Relaxed structures from a DFT study of F at the Σ3 (111)[1-10] symmetric tilt grain boundary in bcc Mo

They can include metastable forms and reference structures, such as a clean host or a free molecule. Learned potentials proposed many of the starting structures, and made any amorphous part.

A bicrystal and its third vector (FMo120), relaxed in r2SCAN:
121
Lattice="8.9117 0 -0.0039 4.4559 7.7178 -0.0004 -0.0121 0.0056 27.9399" pbc="T T T"
Mo 3.342 1.93 0.006
Mo 7.799 1.931 0.006
Mo 5.571 5.789 0.006
Mo 10.025 5.788 0.006
Mo 1.099 0.653 1.227
Mo 5.555 0.654 1.227
Mo 3.327 4.511 1.226
Mo 7.783 4.512 1.227
Mo 5.555 3.225 1.934
Mo 10.01 3.225 1.932
Mo 7.783 7.083 1.932
Mo 12.24 7.084 1.935
Mo 3.327 1.94 2.869
Mo 7.782 1.939 2.87
Mo 5.554 5.798 2.87
Mo 10.011 5.799 2.869
Mo 1.1 0.653 3.798
Mo 5.554 0.653 3.799
Mo 3.327 4.51 3.799
Mo 7.783 4.512 3.799
Mo 5.554 3.226 4.687
Mo 10.01 3.226 4.684
Mo 7.783 7.085 4.684
Mo 12.237 7.084 4.683
Mo 3.324 1.938 5.59
Mo 7.781 1.94 5.589
Mo 5.554 5.798 5.589
Mo 10.01 5.798 5.587
Mo 1.098 0.653 6.514
Mo 5.556 0.653 6.515
Mo 3.327 4.513 6.515
Mo 7.783 4.512 6.518
Mo 5.554 3.226 7.423
Mo 10.008 3.228 7.422
Mo 7.783 7.081 7.422
Mo 12.236 7.083 7.422
Mo 3.331 1.942 8.341
Mo 7.784 1.939 8.346
Mo 5.555 5.8 8.345
Mo 10.012 5.799 8.343
Mo 1.101 0.654 9.239
Mo 5.554 0.653 9.254
Mo 3.327 4.511 9.255
Mo 7.779 4.51 9.255
Mo 5.556 3.226 10.142
Mo 10.008 3.229 10.134
Mo 7.785 7.08 10.134
Mo 12.247 7.089 10.144
Mo 3.325 1.939 11.067
Mo 7.779 1.934 11.074
Mo 5.549 5.798 11.074
Mo 10.003 5.793 11.061
Mo 1.17 0.695 11.927
Mo 5.555 0.644 11.996
Mo 3.32 4.515 11.997
Mo 7.782 4.511 11.992
Mo 5.554 3.225 12.747
Mo 10.018 3.248 12.736
Mo 12.16 7.04 12.712
Mo 7.809 7.079 12.736
F 0.384 0.22 13.976
Mo 3.297 1.916 13.976
Mo 7.693 2.04 13.975
Mo 5.606 5.662 13.976
Mo 9.995 5.783 13.976
Mo 5.559 3.218 15.204
Mo 10.023 3.241 15.216
Mo 12.166 7.032 15.239
Mo 7.813 7.072 15.215
Mo 5.56 0.638 15.955
Mo 1.176 0.687 16.024
Mo 3.325 4.508 15.955
Mo 7.787 4.504 15.959
Mo 3.331 1.931 16.885
Mo 7.785 1.926 16.877
Mo 5.554 5.79 16.877
Mo 10.008 5.786 16.89
Mo 5.561 3.219 17.81
Mo 10.013 3.222 17.817
Mo 7.79 7.073 17.817
Mo 12.252 7.081 17.807
Mo 1.107 0.646 18.712
Mo 5.559 0.645 18.697
Mo 3.332 4.503 18.697
Mo 7.785 4.502 18.696
Mo 3.337 1.934 19.61
Mo 7.79 1.931 19.606
Mo 5.561 5.792 19.606
Mo 10.018 5.791 19.608
Mo 5.56 3.217 20.528
Mo 10.014 3.22 20.529
Mo 7.789 7.073 20.529
Mo 12.242 7.075 20.529
Mo 1.104 0.645 21.437
Mo 5.562 0.645 21.437
Mo 3.333 4.505 21.437
Mo 7.789 4.504 21.433
Mo 3.331 1.93 22.362
Mo 7.788 1.931 22.363
Mo 5.561 5.789 22.363
Mo 10.017 5.79 22.364
Mo 5.561 3.217 23.265
Mo 10.017 3.218 23.267
Mo 7.789 7.076 23.267
Mo 12.244 7.076 23.268
Mo 1.105 0.646 24.153
Mo 5.559 0.646 24.152
Mo 3.332 4.503 24.152
Mo 7.788 4.504 24.152
Mo 3.333 1.931 25.082
Mo 7.788 1.931 25.082
Mo 5.56 5.79 25.082
Mo 10.017 5.79 25.082
Mo 5.559 3.218 26.018
Mo 10.014 3.218 26.019
Mo 7.787 7.076 26.019
Mo 12.244 7.077 26.016
Mo 1.104 0.645 26.725
Mo 5.56 0.646 26.725
Mo 3.333 4.504 26.725
Mo 7.789 4.504 26.724

A bicrystal and its third vector (FMo60), relaxed in r2SCAN:
61
Lattice="4.4559 0 -0.0001 0 7.7178 0 -0.0003 -0.0002 28.0219" pbc="T T T"
Mo 3.346 1.931 0.006
Mo 1.118 5.788 0.006
Mo 1.117 0.643 1.227
Mo 3.345 4.5 1.227
Mo 1.115 3.214 1.938
Mo 3.345 7.072 1.936
Mo 3.344 1.927 2.87
Mo 1.117 5.787 2.87
Mo 1.116 0.641 3.799
Mo 3.345 4.5 3.8
Mo 1.117 3.215 4.684
Mo 3.345 7.072 4.682
Mo 3.343 1.928 5.59
Mo 1.116 5.786 5.588
Mo 1.118 0.643 6.513
Mo 3.346 4.502 6.517
Mo 1.116 3.217 7.426
Mo 3.344 7.07 7.423
Mo 3.351 1.929 8.338
Mo 1.12 5.791 8.342
Mo 1.119 0.643 9.244
Mo 3.342 4.501 9.259
Mo 1.117 3.221 10.135
Mo 3.355 7.075 10.143
Mo 3.34 1.916 11.067
Mo 1.104 5.788 11.071
Mo 1.182 0.668 11.936
Mo 3.338 4.504 11.981
Mo 3.293 7.014 12.74
Mo 1.12 3.245 12.766
F 0.298 0.378 14.017
Mo 3.207 2.076 14.017
Mo 1.133 5.633 14.017
Mo 1.12 3.246 15.268
Mo 3.293 7.015 15.294
Mo 1.182 0.669 16.098
Mo 3.338 4.505 16.053
Mo 3.34 1.917 16.966
Mo 1.103 5.789 16.962
Mo 1.117 3.222 17.899
Mo 3.355 7.076 17.891
Mo 1.119 0.644 18.79
Mo 3.342 4.502 18.775
Mo 3.351 1.93 19.695
Mo 1.119 5.793 19.692
Mo 1.115 3.218 20.608
Mo 3.344 7.071 20.611
Mo 1.118 0.644 21.521
Mo 3.346 4.503 21.517
Mo 3.342 1.929 22.444
Mo 1.116 5.788 22.446
Mo 1.116 3.216 23.35
Mo 3.345 7.074 23.352
Mo 1.116 0.643 24.235
Mo 3.344 4.501 24.234
Mo 3.344 1.929 25.164
Mo 1.117 5.788 25.163
Mo 1.114 3.215 26.096
Mo 3.345 7.073 26.098
Mo 1.116 0.644 26.807
Mo 3.344 4.501 26.807

A bicrystal and its third vector (FMo30), relaxed in r2SCAN:
31
Lattice="4.4559 0 0.0005 2.2279 3.8589 -0.0005 0.003 -0.0056 28.1258" pbc="T T T"
Mo 3.345 1.936 0.006
Mo 1.119 0.643 1.226
Mo 5.573 3.215 1.937
Mo 3.347 1.93 2.869
Mo 1.118 0.643 3.801
Mo 5.576 3.217 4.68
Mo 3.345 1.928 5.588
Mo 1.123 0.646 6.512
Mo 5.573 3.215 7.425
Mo 3.356 1.935 8.335
Mo 1.117 0.642 9.25
Mo 5.584 3.222 10.139
Mo 3.328 1.92 11.081
Mo 1.172 0.675 11.928
Mo 5.521 3.186 12.762
F 0.433 0.248 14.071
Mo 3.162 1.823 14.068
Mo 5.523 3.185 15.377
Mo 1.173 0.674 16.211
Mo 3.33 1.919 17.058
Mo 5.586 3.222 17.999
Mo 1.118 0.643 18.889
Mo 3.357 1.935 19.803
Mo 5.575 3.215 20.713
Mo 1.124 0.646 21.627
Mo 3.346 1.929 22.551
Mo 5.577 3.217 23.458
Mo 1.12 0.643 24.338
Mo 3.348 1.931 25.269
Mo 5.575 3.215 26.201
Mo 1.121 0.644 26.912
